Relaxed point defects in HfTi3N4 (I4/mmm)

Each is one defect in a periodic cell, named by the atoms that it adds and removes. Nearby atoms may have rearranged, and its site needn't be the most stable one. Unless it was free, the lattice is the bulk crystal's, which may come from another functional.

One interstitial H atom (HHf5N20Ti15), relaxed in r2SCAN with the lattice free:
41
Lattice="-4.3289 -13.0118 0.0029 13.0019 17.344 0.0002 6.4958 19.516 4.3179" pbc="T T T"
Hf 0.005 -4.335 0.007
N -0.002 -2.168 0.007
N 2.171 -0.005 0.008
Hf 4.344 -0.009 0.006
Ti 2.158 2.151 0.009
Ti 6.505 2.164 0.005
N -2.205 -8.763 0.076
N 0.089 -6.464 0.077
N 2.163 2.154 2.139
N 2.172 6.504 2.11
N 6.586 10.754 2.069
Ti 8.675 10.821 2.147
N 10.848 15.175 2.127
Ti 10.816 17.352 2.142
N 12.901 17.443 2.115
N 10.829 19.516 2.132
Ti 12.993 19.528 2.15
Ti 2.176 4.333 2.161
N 4.333 4.33 2.173
Ti 4.339 6.497 2.163
N 4.339 8.682 2.193
Ti 6.51 8.657 2.155
Ti 4.359 10.869 2.173
Ti 6.474 12.985 2.174
N 8.656 13.005 2.187
Ti 10.838 13.013 2.157
Ti 8.668 15.173 2.152
N 13.007 21.676 2.184
H 5.37 11.972 3.17
Ti 4.361 12.984 4.284
N 8.671 15.177 4.312
Ti 8.663 17.344 4.311
N 10.832 21.686 4.313
Hf 15.165 23.848 4.305
Hf 10.816 23.861 4.297
N 12.99 23.854 4.302
Ti 13.01 26.025 4.316
N 15.164 26.016 4.31
Hf 15.166 28.187 4.309
N 15.174 30.351 4.305
N 17.333 32.514 4.314
